Relaxed surfaces of HgIn4Te2Se (P2/m)

Miller indices refer to the conventional cell with roughly a = 7.3 Å, b = 4.4 Å, c = 7.7 Å, beta = 109.5°. A slab's termination, or an adsorbate's site, needn't be the most stable one. Unless it was free, the lattice is the bulk crystal's, which may come from another functional.

A (111) slab (4 Hg, 16 In, 4 Se and 8 Te atoms), relaxed in r2SCAN+rVV10 with the first 16 atoms held:
32
Lattice="8.378 0 0 0.0413 8.7194 0 0 0 23.5786" pbc="T T F"
In 1.973 2.211 10.201
In 2.008 6.55 10.198
Hg 0 0 10.275
Te 4.189 0 10.275
Se 0.021 4.36 10.275
Te 4.21 4.36 10.275
In 6.447 6.508 10.35
In 6.411 2.169 10.353
In 8.152 0.109 13.229
In 8.188 4.448 13.225
Te 2.011 2.258 13.303
Se 6.2 2.258 13.303
Te 2.032 6.617 13.303
Hg 6.221 6.617 13.303
In 4.212 0.067 13.381
In 4.248 4.406 13.377
Te 6.44 2.209 7.045
Hg 2.241 2.217 7.144
In 4.253 4.406 7.207
Se 2.259 6.516 7.284
Te 6.462 6.553 7.252
In 4.233 8.699 7.287
In 0.21 4.369 7.439
In 0.298 8.703 7.38
In 6.011 2.248 16.14
In 5.964 6.634 16.198
Se 3.962 0.102 16.294
Te 8.137 0.065 16.327
In 2.029 6.638 16.291
In 1.968 2.211 16.372
Hg 3.98 4.4 16.435
Te 8.159 4.408 16.533

A (10-1) slab (3 Hg, 12 In, 3 Se and 6 Te atoms), relaxed in r2SCAN+rVV10 with the first 8 atoms held:
24
Lattice="4.2917 0 0 0 8.5579 0 0 0 29.6096" pbc="T T F"
In 0 0.275 13.192
Se 2.146 2.31 13.287
Te 2.146 6.589 13.287
In 0 4.345 13.381
In 2.146 2.579 16.178
Te 0 0.341 16.298
Hg 0 4.62 16.298
In 2.146 6.662 16.417
Te 2.146 1.975 6.963
Se 2.146 6.104 7.053
In 0 4.144 7.268
In 0 8.252 7.412
In 2.146 6.441 9.929
In 2.146 1.996 10.205
Te 0 4.239 10.289
Hg 0 8.484 10.327
In 0 0.408 19.347
In 0 4.89 19.281
Se 2.146 6.935 19.375
Te 2.146 2.631 19.454
In 2.146 7.148 22.173
Hg 0 0.687 22.34
Te 0 5.016 22.337
In 2.146 2.77 22.477

A (110) slab (3 Hg, 12 In, 3 Se and 6 Te atoms), relaxed in r2SCAN+rVV10 with the first 8 atoms held:
24
Lattice="7.5902 0 0 2.3811 8.0325 0 0 0 24.3914" pbc="T T F"
Hg 7.59 2.293 10.798
Te 8.781 6.309 10.798
In 5.109 0.977 11.63
In 6.253 4.747 11.785
Se 3.795 3.44 12.612
Te 4.986 7.456 12.612
In 1.338 2.132 13.438
In 2.481 5.902 13.594
Te 8.584 4.835 6.778
Hg 2.389 7.994 7.203
In 6.547 2.738 8.034
In 7.242 6.665 8.386
Se 3.925 1.056 8.772
Te 4.88 5.142 9.076
In 2.211 3.742 9.392
In 3.886 7.96 9.792
Te 6.469 0.531 14.427
Hg 7.547 4.574 14.461
In 5.007 3.273 15.116
In 6.236 7.064 15.426
Se 3.717 5.731 16.138
Te 2.652 1.723 16.208
In 1.363 4.438 17.05
In 0.12 0.091 17.242

A (11-3) slab (5 Hg, 20 In, 5 Se and 10 Te atoms), relaxed in r2SCAN+rVV10:
40
Lattice="8.378 0 0 -0.3745 12.115 0 0 0 23.1231" pbc="T T F"
Te 1.938 2.507 6.839
In 2.169 5.747 6.993
Hg 6.182 2.824 7.198
In 5.873 5.832 7.157
Te 6.102 8.925 7.202
Se 1.75 9.493 7.151
In 6.092 11.971 7.16
In 1.598 12.001 7.71
Te -0.1 5.856 9.085
In 3.805 8.987 9.065
In -0.082 2.777 9.296
In -0.135 8.999 9.263
In 4.135 3.05 9.38
Hg 3.89 6.119 9.399
Se 7.898 11.943 9.418
Te 3.926 12.028 9.493
In 6.017 5.79 11.32
In 1.921 5.964 11.547
Te 1.97 2.861 11.562
Se 6.159 2.861 11.562
Hg 1.783 8.918 11.562
Te 5.972 8.918 11.562
In 1.645 11.872 11.576
In 5.927 12.046 11.803
Te 8.017 5.808 13.63
In 8.183 2.671 13.743
Se 4.045 5.893 13.705
Hg -0.324 11.717 13.724
In 4.022 2.944 13.827
In 3.7 8.837 13.86
Te 3.666 11.98 14.038
In -0.239 8.849 14.058
In 1.967 5.835 15.413
Hg 6.136 2.897 15.925
Te 5.841 8.911 15.921
In 5.851 5.865 15.963
Se 1.815 8.343 15.972
In 6.07 12.004 15.966
In 1.397 12.089 16.131
Te 2.002 3.214 16.284

A (112) slab (5 Hg, 20 In, 5 Se and 10 Te atoms), relaxed in r2SCAN+rVV10 with the first 16 atoms held:
40
Lattice="8.378 0 0 2.2397 11.237 0 0 0 25.5626" pbc="T T F"
Te 2.011 1.358 10.694
Se 6.2 1.358 10.694
In 8.188 3.489 11.209
In 4.248 3.408 11.344
Te 2.032 5.557 11.869
Hg 6.221 5.557 11.869
In 8.194 7.706 12.393
In 4.254 7.625 12.528
Te 2.052 9.755 13.044
Se 6.241 9.755 13.044
In 5.99 0.649 13.559
In 2.05 0.567 13.694
Hg 4.022 2.717 14.218
Te 8.211 2.717 14.218
In 5.995 4.866 14.743
In 2.055 4.785 14.878
Te 4.82 0.299 6.972
Hg 8.343 0.079 7.237
In 2.2 2.089 7.58
In 6.174 2.371 8.187
Se 8.236 3.961 8.261
Te 4.147 4.412 8.363
In 6.534 6.208 9.049
In 2.051 6.514 9.017
Te 4.299 8.495 9.393
Hg 8.339 8.498 9.419
In 6.443 10.621 9.799
In 2.097 10.434 10.062
Se 4.03 6.887 15.387
Te 8.239 6.927 15.357
In 6.075 9.083 15.741
In 2.037 8.987 16.047
Hg 4.06 11.032 16.674
Te 8.211 10.967 16.732
In 3.799 1.973 17.014
In 8.21 1.919 17.102
Se 1.815 4.091 17.627
Te 6.007 3.938 17.668
In 3.791 6.16 18.251
In 8.258 6.041 18.409

A (011) slab (6 Hg, 24 In, 6 Se and 12 Te atoms), relaxed in r2SCAN+rVV10 with the first 20 atoms held:
48
Lattice="8.7195 0 0 4.1454 13.7806 0 0 0 25.3843" pbc="T T F"
Hg 0 0 10.851
Se 4.36 0 10.851
Hg 2.073 6.89 10.851
Se 6.432 6.89 10.851
In 2.16 1.742 11.79
In 6.499 1.73 11.78
In 4.233 8.632 11.79
In 8.572 8.62 11.78
Te 4.34 3.763 12.692
Te 8.7 3.763 12.692
Te 6.413 10.653 12.692
Te 10.772 10.653 12.692
In 2.181 5.796 13.604
In 6.52 5.784 13.594
In 4.254 12.686 13.604
In 8.593 12.674 13.594
Se 2.247 0.635 14.533
Hg 6.607 0.635 14.533
Se 4.32 7.526 14.533
Hg 8.68 7.526 14.533
Hg 6.228 13.138 7.135
Se 9.959 13.247 7.253
In 8.215 0.789 8.022
In 10.685 7.939 8.026
In 6.311 7.927 8.133
In 4.379 1.233 8.465
Te 2.188 2.944 8.73
Te 6.496 3.21 8.942
Te 4.101 9.955 8.876
Te 8.534 9.973 9.098
In 4.194 5.039 9.82
In 10.655 12.013 9.777
In 6.32 11.924 9.894
In 8.576 5.139 9.967
In 8.824 2.387 15.418
In 6.505 9.382 15.49
In 4.485 2.486 15.564
In 10.89 9.293 15.607
Te 4.291 11.333 16.286
Te 2.184 4.316 16.442
Te 8.725 11.351 16.508
Te 6.492 4.582 16.654
In 4.301 6.293 16.919
In 6.514 13.379 17.252
In 9.184 6.737 17.362
In 10.86 13.368 17.358
Se 2.866 8.059 18.131
Hg 6.597 8.168 18.249

A (11-1) slab (3 Hg, 12 In, 3 Se and 6 Te atoms), relaxed in r2SCAN+rVV10:
24
Lattice="8.378 0 0 4.0224 7.5537 0 0 0 24.9639" pbc="T T F"
In 1.843 1.223 7.258
In 7.963 5 7.256
Te 4.124 0.09 8.921
Te 10.331 3.8 8.991
Hg 8.21 0.019 9.062
Se 5.964 4.079 9.132
In 8 2.631 10.524
In 4.135 2.59 10.743
In 6.101 6.263 10.726
In 10.374 6.222 10.842
Te 1.991 1.171 12.482
Hg 6.18 1.171 12.482
Se 4.002 4.948 12.482
Te 8.191 4.948 12.482
In 6.007 3.673 14.122
In 10.28 3.632 14.238
In 12.246 7.305 14.221
In 8.381 7.264 14.44
Se 10.417 5.816 15.832
Hg 4.149 2.323 15.901
Te 8.235 2.251 16.043
Te 6.051 6.095 15.973
In 2.138 1.118 17.705
In 8.419 4.895 17.708

A (100) slab (6 Hg, 24 In, 6 Se and 12 Te atoms), relaxed in r2SCAN+rVV10:
48
Lattice="7.5902 0 0 0 8.5834 0 0 0 34.7097" pbc="T T F"
Se 3.358 2.027 7.07
Hg 6.831 3.894 7.16
In 6.093 1.121 7.693
In 5.863 6.565 8.069
In 2.532 0.335 8.922
In 2.671 3.891 8.869
Te 1.249 6.414 8.948
Te 0.829 2.185 10.196
Te 5.035 4.437 10.368
Te 4.939 0.104 10.481
In 3.756 6.471 12.221
In 3.79 2.278 12.343
In 7.502 4.387 12.417
In 7.492 0.086 12.462
Se 6.214 2.25 13.85
Se 6.123 6.517 13.841
Hg 2.431 0.039 13.877
Hg 2.409 4.411 13.892
In 4.832 0.059 15.511
In 1.101 2.241 15.491
In 4.823 4.413 15.518
In 1.065 6.508 15.524
Te 7.375 0.093 17.344
Te 3.593 2.234 17.339
Te 7.358 4.385 17.365
Te 3.55 6.526 17.371
In 2.32 0.121 19.192
In 6.078 2.216 19.186
In 2.311 4.35 19.199
In 6.042 6.532 19.219
Hg 4.734 0.12 20.818
Hg 4.712 4.33 20.832
Se 1.02 2.225 20.868
Se 0.929 6.542 20.86
In 7.241 4.378 22.248
In 7.232 0.095 22.292
In 3.354 6.569 22.367
In 3.387 2.179 22.488
Te 2.205 4.395 24.229
Te 2.108 0.145 24.342
Te 6.315 6.477 24.513
Te 5.894 2.122 25.762
In 4.611 4.626 25.788
In 4.472 8.182 25.841
In 1.28 2.273 26.64
In 1.05 5.413 27.017
Hg 0.312 8.186 27.549
Se 3.785 6.318 27.64

A (011) slab (3 Hg, 12 In, 3 Se and 6 Te atoms), relaxed in r2SCAN+rVV10 with the first 8 atoms held:
24
Lattice="7.1953 0 0 -2.5118 8.3499 0 0 0 24.4554" pbc="T T F"
In 4.905 1.567 10.861
In 3.666 5.725 10.851
Te 2.342 3.072 11.763
Te 1.086 7.247 11.763
In 1.017 0.419 12.675
In -0.221 4.577 12.665
Se 5.939 1.969 13.604
Hg 4.684 6.144 13.604
In 3.829 7.953 7.066
In 5.19 3.883 7.317
Te 3.848 1.181 7.984
Te 2.414 5.312 8.091
In 1.164 2.633 8.847
In -0.021 6.864 8.996
Hg 0.065 0.009 9.904
Se 5.942 4.096 10.095
In 3.518 3.585 14.53
In 2.509 7.806 14.796
Te 2.432 0.856 15.355
Te 1.032 4.94 15.705
In -0.035 2.36 16.001
In -1.788 6.874 16.484
Se 5.986 0.465 17.288
Hg 4.72 3.961 17.264

A (21-2) slab (5 Hg, 20 In, 5 Se and 10 Te atoms), relaxed in r2SCAN+rVV10 with the first 12 atoms held:
40
Lattice="8.5579 0 0 -3.9378 10.4853 0 0 0 26.5665" pbc="T T F"
In 2.041 1.825 12.002
Te -1.969 6.999 12.1
Se 2.31 6.999 12.1
In 6.516 1.688 12.198
Hg 0 3.513 13.332
Te 4.279 3.513 13.332
In 4.345 8.81 13.255
In 0.275 8.702 13.41
In 2.041 5.339 14.467
Te 1.969 0.027 14.565
Se 6.248 0.027 14.565
In 6.516 5.201 14.663
Te 6.944 0.113 7.158
Se 2.666 0.839 7.164
In 3.196 5.384 7.472
Te 0.589 7.036 8.316
In 4.869 1.578 8.4
In 0.43 1.668 8.678
In -1.474 9.161 8.801
Hg 4.995 7.318 9.006
Te 6.508 3.673 9.443
In 2.52 8.764 9.606
Se 2.31 3.714 9.685
In 0.302 5.377 10.797
Te 4.25 0.001 10.882
In 4.337 5.257 10.93
Hg -3.872 10.349 10.86
Te 4.275 7.009 15.699
In 4.138 1.832 15.833
In -0.26 1.859 15.83
Hg -0.023 7.087 15.867
In 2.146 8.897 16.886
Se 6.12 3.542 17.127
In -2.225 8.812 17.13
Te 1.931 3.6 17.235
Hg 3.847 0.064 18.203
Te 8.055 0.126 18.241
In -0.391 5.31 18.203
In 4.182 5.328 18.39
In 5.834 1.894 19.463

A (20-3) slab (10 Hg, 40 In, 10 Se and 20 Te atoms), relaxed in r2SCAN+rVV10 with the first 28 atoms held:
80
Lattice="8.5834 0 0 0 21.898 0 0 0 26.1075" pbc="T T F"
Hg 0 8.228 11.351
Hg 4.292 8.228 11.351
Te 2.146 19.177 11.351
Te 6.438 19.177 11.351
In 0 21.36 11.877
In 4.292 21.36 11.877
In 2.146 10.158 12.027
In 6.438 10.158 12.027
Se 2.146 1.393 12.528
Se 6.438 1.393 12.528
Te 0 12.342 12.528
Te 4.292 12.342 12.528
In 2.146 14.526 13.028
In 6.438 14.526 13.028
In 0 3.324 13.178
In 4.292 3.324 13.178
Te 2.146 5.507 13.704
Te 6.438 5.507 13.704
Hg 0 16.456 13.704
Hg 4.292 16.456 13.704
In 0 7.69 14.231
In 4.292 7.69 14.231
In 2.146 18.386 14.381
In 6.438 18.386 14.381
Se 2.146 9.621 14.881
Se 6.438 9.621 14.881
Te 0 20.57 14.881
Te 4.292 20.57 14.881
In 0 5.27 7.078
In 2.162 15.461 7.23
In 6.422 15.461 7.23
Se 2.017 7.271 7.743
Se 6.567 7.271 7.743
Te 0 17.683 7.892
Te 4.292 17.695 7.91
In 2.13 19.838 8.38
In 6.453 19.838 8.38
In 0 8.931 8.599
In 4.292 8.894 8.565
Te 2.106 11.23 8.665
Te 6.478 11.23 8.665
Hg 4.292 21.893 8.928
Hg 0 0.005 8.968
In 4.292 13.028 9.609
In 0 13.038 9.661
In 2.158 1.988 9.79
In 6.425 1.988 9.79
Se 2.095 14.949 10.111
Se 6.488 14.949 10.111
Te 4.292 4.141 10.198
Te 0 4.167 10.175
In 2.17 6.354 10.417
In 6.414 6.354 10.417
In 0 16.984 10.772
In 4.292 16.984 10.779
In 0 11.625 15.444
In 4.292 11.616 15.418
In 2.123 0.637 15.911
In 6.46 0.637 15.911
Hg 4.292 2.64 16.004
Hg 0 2.655 16.062
Te 2.159 13.611 16.325
Te 6.425 13.611 16.325
In 0 15.822 16.471
In 4.292 15.789 16.458
In 2.135 4.67 16.553
In 6.449 4.67 16.553
Te 0 6.817 17.135
Te 4.292 6.794 17.132
Se 2.262 17.567 17.299
Se 6.321 17.567 17.299
In 2.156 8.885 17.661
In 6.427 8.885 17.661
In 4.292 19.56 17.695
In 0 19.518 17.764
Hg 0 10.894 18.307
Hg 4.292 10.943 18.294
Te 2.231 21.39 18.686
Te 6.352 21.39 18.686
In 4.292 1.805 18.927

A (100) slab (2 Hg, 8 In, 2 Se and 4 Te atoms), relaxed in r2SCAN+rVV10 with the first 8 atoms held:
16
Lattice="4.2917 0 0 0 7.5902 0 0 0 26.373" pbc="T T F"
Te 2.146 1.191 10.565
Te 0 4.986 10.565
In 2.146 3.719 12.413
In 0 7.49 12.403
Hg 0 2.381 13.96
Se 2.146 6.176 13.96
In 2.146 1.043 15.507
In 0 4.862 15.517
Se 2.146 3.37 7.295
Hg 0 7.573 7.436
In 2.146 5.826 8.465
In 0 2.542 8.792
Te 0 7.329 17.287
Te 2.146 3.646 17.524
In 0 2.228 19.247
In 2.146 6.197 19.292

A (31-1) slab (5 Hg, 20 In, 5 Se and 10 Te atoms), relaxed in r2SCAN+rVV10 with the first 16 atoms held:
40
Lattice="8.7195 0 0 -0.3098 12.1168 0 0 0 25.0613" pbc="T T F"
In -0.202 9.158 11.342
In 4.137 9.162 11.357
Hg 0 0 11.476
Se 4.36 0 11.476
Te -0.155 6.058 11.476
Te 4.205 6.058 11.476
In 4.272 2.955 11.596
In 8.611 2.959 11.611
In 2.221 0.135 13.435
In 6.56 0.139 13.45
Hg 2.112 3.094 13.57
Se 6.472 3.094 13.57
Te 1.957 9.153 13.57
Te 6.317 9.153 13.57
In 6.385 6.049 13.689
In 2.004 6.053 13.704
Te 8.691 0.532 6.771
Se 0.267 5.767 7.302
In -0.162 8.793 7.422
In 0.098 3.135 7.735
In 6.909 0.006 9.115
Te 2.568 3.129 9.091
In 6.506 6.143 9.099
In 2.031 0.046 9.348
Se 1.962 8.812 9.267
Te 6.444 3.021 9.4
In 1.961 6.066 9.421
Hg 6.226 9.171 9.351
In 8.566 3.171 15.497
Te 4.43 0.081 15.578
In 4.476 3.098 15.669
Hg 4.148 6.052 15.652
Se 8.48 6.213 15.666
In 4.154 9.102 15.712
In 8.479 9.138 15.687
Te 0.147 0.143 15.843
In 6.408 6.21 17.535
In 6.62 0.085 17.73
Te 6.687 3.156 17.759
Hg 6.38 9.236 17.802

A (211) slab (10 Hg, 40 In, 10 Se and 20 Te atoms), relaxed in r2SCAN+rVV10 with the first 28 atoms held:
80
Lattice="8.7195 0 0 -4.3039 21.9832 0 0 0 25.8788" pbc="T T F"
In 4.387 4.845 11.316
In 0.048 4.86 11.316
In 2.235 15.836 11.316
In -2.104 15.852 11.316
Se 2.247 2.938 11.786
Hg 6.607 2.938 11.786
Se 0.095 13.929 11.786
Hg 4.455 13.929 11.786
In 0.108 1.031 12.255
In 4.447 1.016 12.256
In -2.044 12.023 12.255
In 2.295 12.007 12.256
Te 0.115 9.903 12.939
Te 4.475 9.903 12.939
Te -2.037 20.894 12.939
Te 2.323 20.894 12.939
In 2.274 7.782 13.624
In 6.655 7.798 13.623
In 0.122 18.774 13.624
In 4.503 18.79 13.623
Se 0.135 5.876 14.093
Hg 4.495 5.876 14.093
Se -2.017 16.867 14.093
Hg 2.343 16.867 14.093
In 2.335 3.953 14.563
In 6.715 3.969 14.563
In 0.183 14.945 14.563
In 4.563 14.961 14.563
Hg 0.091 8.059 7.268
Se 2.807 19.001 7.287
In 0.315 17.452 7.489
In 2.364 6.053 7.639
In 6.6 6.035 7.697
Te -2.329 15.21 8.001
In 4.214 16.994 8.075
Te 0.153 4.106 8.237
Te 2.158 14.942 8.328
Te 4.455 3.863 8.409
In 4.451 13.074 8.999
In 6.605 1.841 9.079
In 2.252 1.952 9.099
In -0.028 12.981 9.087
Hg 6.508 10.997 9.368
Hg -4.179 21.924 9.356
Se 2.077 11.068 9.549
Se 0.237 21.86 9.482
In 2.352 20.056 9.847
In 4.291 9.146 9.946
In -1.948 20.091 9.914
In 0.022 9.211 9.995
Te 6.612 6.968 10.606
Te 2.14 7.01 10.658
Te 0.131 17.957 10.677
Te 4.487 17.979 10.74
Te 4.463 1.826 15.139
Te 0.1 1.848 15.202
Te -1.909 12.795 15.221
Te 2.338 12.837 15.273
In 0.209 10.594 15.883
In 4.659 10.659 15.933
In -2.125 21.697 15.965
In 2.294 21.732 16.032
Se 6.873 8.737 16.329
Se 4.409 19.928 16.397
Hg 2.442 8.808 16.511
Hg 0.105 19.864 16.523
In 0.258 6.824 16.792
In -2.022 17.853 16.78
In 2.345 17.964 16.8
In 4.499 6.731 16.88
Te 4.495 15.942 17.47
Te 6.792 4.863 17.551
Te 0.078 15.7 17.642
In 4.736 2.811 17.803
Te 2.559 4.595 17.878
In -2.134 13.752 18.24
In 2.35 13.771 18.182
In -0.084 2.353 18.389
Se 6.143 0.804 18.592
Hg 0.139 11.746 18.611

A (20-3) slab (5 Hg, 20 In, 5 Se and 10 Te atoms), relaxed in r2SCAN+rVV10 with the first 16 atoms held:
40
Lattice="4.2917 0 0 0 21.898 0 0 0 25.5813" pbc="T T F"
In 2.146 6.298 10.674
In 0 16.994 10.825
Hg 0 8.228 11.351
Te 2.146 19.177 11.351
In 0 21.36 11.877
In 2.146 10.158 12.027
Se 2.146 1.393 12.528
Te 0 12.342 12.528
In 2.146 14.526 13.028
In 0 3.324 13.178
Te 2.146 5.507 13.704
Hg 0 16.456 13.704
In 0 7.69 14.231
In 2.146 18.386 14.381
Se 2.146 9.621 14.881
Te 0 20.57 14.881
In 0 5.329 7.15
In 2.146 15.468 7.236
Se 2.146 7.2 7.853
Te 0 17.688 7.927
In 2.146 19.828 8.386
In 0 9.037 8.642
Te 2.146 11.321 8.564
Hg 0 21.876 8.94
In 0 13.06 9.653
In 2.146 1.948 9.795
Se 2.146 14.956 10.116
Te 0 4.151 10.178
In 0 11.611 15.436
Hg 0 2.571 15.996
In 2.146 0.573 16.117
Te 2.146 13.581 16.324
In 0 15.77 16.448
In 2.146 4.602 16.569
Te 0 6.784 17.093
Se 2.146 17.549 17.266
In 2.146 8.846 17.667
In 0 19.526 17.701
Hg 0 10.896 18.288
Te 2.146 21.187 18.751

A (102) slab (8 Hg, 32 In, 8 Se and 16 Te atoms), relaxed in r2SCAN+rVV10:
64
Lattice="8.5834 0 0 0 18.3574 0 0 0 25.5697" pbc="T T F"
In 2.654 0.254 7.378
In 4.073 8.831 7.834
In 8.281 9.124 7.847
In 5.982 18.182 7.766
Se 8.496 1.295 7.858
Hg 4.8 11.835 8.058
In 7.585 12.382 8.42
Te 4.035 5.802 8.544
Te 8.299 5.877 8.458
In 2.04 12.355 8.748
Te 6.629 15.23 8.683
Te 2.249 15.471 8.717
In 3.91 2.865 9.213
In 8.323 3.298 9.546
Se 1.901 9.322 9.773
Se 6.204 9.182 9.892
Hg 0.041 18.139 10.141
Hg 4.187 18.31 10.187
In 1.893 6.447 10.488
In 6.175 6.394 10.527
In 4.429 15.359 10.709
In 0.145 15.381 10.811
Te 6.103 3.157 11.292
Te 1.896 3.291 11.392
Te 4.222 12.478 11.38
Te 8.559 12.491 11.448
In 4.023 9.407 11.806
In 8.381 9.359 11.775
In 6.502 0.211 12.099
In 2.056 0.291 12.173
Hg 8.389 6.582 12.746
Hg 4.097 6.668 12.823
Se 2.209 15.828 12.8
Se 6.5 15.779 12.77
In 6.348 12.959 13.397
In 2.211 13.039 13.47
In 8.315 3.843 13.764
In 4.089 3.891 13.795
Te 4.268 0.759 14.122
Te 8.513 0.772 14.19
Te 6.188 9.959 14.177
Te 1.811 10.093 14.278
In 4.437 16.226 14.759
In 0.137 16.248 14.86
In 1.883 6.856 15.043
In 6.185 6.803 15.081
Hg 8.478 13.297 15.382
Hg 4.333 13.468 15.429
Se 1.912 4.068 15.678
Se 6.193 3.928 15.797
In 4.031 9.952 16.024
In 8.201 10.385 16.356
In 6.331 0.895 16.821
Te 6.54 16.136 16.852
Te 2.337 16.377 16.886
Te 8.327 7.448 17.026
In 3.293 0.868 17.15
Te 4.007 7.373 17.111
Hg 0.509 1.415 17.512
In 3.989 4.126 17.723
In 8.364 4.419 17.736
Se 4.205 11.955 17.712
In 1.69 13.425 17.804
In 6.945 12.996 18.192

A (102) slab (12 Hg, 48 In, 12 Se and 24 Te atoms), relaxed in r2SCAN+rVV10:
96
Lattice="8.5834 0 0 0 18.3574 0 0 0 31.1846" pbc="T T F"
In 2.616 0.165 7.355
In 5.945 18.152 7.662
Se 8.473 1.244 7.812
In 4.15 8.869 7.883
In 8.398 9.167 7.887
Hg 4.867 11.83 8.03
Te 8.44 5.878 8.439
In 7.666 12.362 8.438
Te 4.15 5.817 8.489
Te 6.692 15.227 8.7
Te 2.296 15.498 8.819
In 2.136 12.324 8.917
In 4.042 2.833 9.108
In 8.415 3.264 9.476
Se 1.987 9.312 9.817
Se 6.298 9.2 9.888
Hg 8.547 18.134 10.146
Hg 4.16 18.268 10.123
In 6.284 6.439 10.435
In 2.024 6.464 10.447
In 4.524 15.296 10.723
In 0.136 15.377 10.884
Te 6.201 3.115 11.239
Te 2.007 3.229 11.298
Te 4.167 12.475 11.433
Te 8.464 12.467 11.454
In 4.195 9.428 11.891
In 8.497 9.408 11.919
In 2.044 0.214 12.141
In 6.383 0.16 12.084
Hg 4.187 6.608 12.612
Hg 8.425 6.559 12.554
Se 6.412 15.755 12.841
Se 2.073 15.782 12.888
In 6.33 12.941 13.52
In 2.083 12.955 13.51
In 4.157 3.837 13.646
In 8.402 3.808 13.578
Te 4.224 0.725 14.214
Te 8.474 0.732 14.214
Te 2.035 9.954 14.16
Te 6.312 9.95 14.152
In 2.026 6.874 14.679
In 6.338 6.872 14.741
In 4.223 16.096 14.87
In 8.521 16.064 14.871
Se 1.991 4.076 15.576
Se 6.283 4.066 15.609
Hg 8.503 13.229 15.579
Hg 4.211 13.271 15.606
In 4.229 10.436 16.314
In 8.515 10.404 16.315
In 2.046 1.27 16.444
In 6.318 1.269 16.506
Te 4.182 7.41 16.971
Te 8.516 7.417 16.97
Te 2.02 16.55 17.033
Te 6.326 16.546 17.024
In 8.448 4.306 17.538
In 4.11 4.335 17.606
In 6.375 13.545 17.675
In 2.039 13.559 17.665
Se 2.121 10.745 18.344
Se 6.364 10.719 18.296
Hg 8.478 1.535 18.573
Hg 4.133 1.584 18.631
In 6.336 7.928 19.044
In 2.092 7.983 19.101
In 4.205 17.092 19.265
In 8.487 17.072 19.294
Te 4.172 14.033 19.731
Te 8.458 14.025 19.751
Te 6.299 4.914 19.887
Te 1.909 5.027 19.946
In 4.428 11.123 20.3
In 0.233 11.204 20.461
In 1.992 1.703 20.75
In 6.316 1.679 20.737
Hg 4.255 8.366 21.039
Hg 8.452 8.232 21.061
Se 2.006 17.3 21.296
Se 6.279 17.188 21.368
In 4.123 4.878 21.709
In 8.333 5.31 22.077
In 6.427 14.176 22.267
Te 6.587 11.002 22.366
Te 2.4 11.273 22.484
Te 4.148 2.265 22.746
Te 8.441 2.326 22.695
In 3.374 14.138 22.747
Hg 0.576 14.67 23.154
In 4.107 17.333 23.297
In 8.442 17.631 23.302
Se 4.181 6.899 23.373
In 1.653 8.349 23.523
In 6.908 7.977 23.829

A (20-1) slab (10 Hg, 40 In, 10 Se and 20 Te atoms), relaxed in r2SCAN+rVV10:
80
Lattice="8.5834 0 0 0 14.4889 0 0 0 32.125" pbc="T T F"
Te 2.802 6.914 7.148
Hg 8.558 0.107 7.177
In 6.346 12.488 7.682
In 2.255 12.585 7.745
In 0.482 5.241 8.114
Se 2.232 2.946 8.615
In 4.064 4.947 8.673
Se 6.152 3.218 8.832
Te 0.031 10.651 8.911
Te 4.263 10.53 9.042
In 8.507 1.535 9.783
In 2.158 8.543 9.767
In 4.265 1.537 9.938
In 6.472 8.746 9.994
Te 6.318 13.96 10.409
Te 2.133 14.008 10.473
Hg 8.531 6.744 10.641
Hg 4.355 6.777 10.86
In 6.496 4.745 11.355
In 2.075 4.832 11.461
In 0.016 11.895 11.619
In 4.245 11.902 11.66
Te 8.566 2.822 12.54
Te 4.264 2.884 12.543
Se 2.084 10.085 12.513
Se 6.443 10.113 12.481
In 8.567 8.159 13.235
In 4.259 8.234 13.311
In 6.398 0.84 13.488
In 2.14 0.868 13.524
Hg 8.563 13.383 14.12
Te 2.125 6.132 14.218
Hg 4.255 13.383 14.172
Te 6.4 6.162 14.278
In 2.096 11.504 15.012
In 6.429 11.525 15.055
In 8.53 4.229 15.391
In 4.283 4.245 15.462
Se 6.412 2.255 16.046
Se 2.12 2.293 16.079
Te 8.553 9.478 16.063
Te 4.261 9.559 16.062
In 4.238 0.319 16.734
In 8.575 0.303 16.663
In 2.137 7.512 17.07
In 6.388 7.533 17.113
Te 2.108 12.875 17.847
Te 6.417 12.905 17.907
Hg 4.272 5.654 18.005
Hg 8.547 5.654 17.953
In 2.107 3.708 18.637
In 6.432 3.68 18.601
In 8.551 10.804 18.814
In 4.275 10.878 18.89
Te 4.274 1.726 19.585
Te 8.556 1.664 19.582
Se 2.152 8.924 19.644
Se 6.376 8.952 19.612
In 4.308 7.142 20.506
In 8.537 7.135 20.465
In 6.366 14.205 20.664
In 2.205 14.292 20.77
Hg 0.063 12.26 21.265
Hg 4.239 12.293 21.484
Te 6.425 5.029 21.652
Te 2.027 5.077 21.716
In 2.18 10.291 22.131
In 8.557 3.011 22.187
In 4.216 3.013 22.342
In 6.449 10.494 22.358
Te 8.555 8.507 23.083
Te 4.323 8.386 23.214
Se 1.861 1.33 23.293
Se 6.524 1.602 23.51
In 8.355 14.09 23.453
In 4.773 13.796 24.011
In 2.054 6.549 24.443
In 6.547 6.452 24.38
Hg 4.267 4.441 24.948
Te 7.094 12.123 24.977

A (112) slab (5 Hg, 20 In, 5 Se and 10 Te atoms), relaxed in r2SCAN+rVV10 with the first 14 atoms held:
40
Lattice="8.378 0 0 2.2397 11.237 0 0 0 26.087" pbc="T T F"
In 8.188 3.489 11.209
In 4.248 3.408 11.344
Te 2.032 5.557 11.869
Hg 6.221 5.557 11.869
In 8.194 7.706 12.393
In 4.254 7.625 12.528
Te 2.052 9.755 13.044
Se 6.241 9.755 13.044
In 5.99 0.649 13.559
In 2.05 0.567 13.694
Hg 4.022 2.717 14.218
Te 8.211 2.717 14.218
In 5.995 4.866 14.743
In 2.055 4.785 14.878
Hg 0.058 0.105 7.289
In 2.06 2.355 7.689
In 6.305 2.238 7.828
Se 8.392 4.135 8.423
Te 4.201 4.458 8.411
In 1.996 6.408 9.001
In 6.439 6.356 9.075
Hg 8.406 8.501 9.414
Te 4.235 8.558 9.374
In 10.412 10.495 10.117
In 6.398 10.428 10.33
Se 6.246 1.368 10.634
Te 1.993 1.343 10.682
Se 4.001 6.914 15.317
Te 8.206 6.949 15.373
In 1.99 9.061 16.091
In 6.001 8.913 16.197
Te 8.128 11.011 16.7
Hg 4.104 11.054 16.665
In 8.116 1.783 17.087
In 3.7 2.115 17.05
Te 6.085 3.974 17.723
Se 1.995 4.376 17.778
In 4.023 5.988 17.87
In 8.056 6.354 18.561
Te 5.237 8.153 18.996
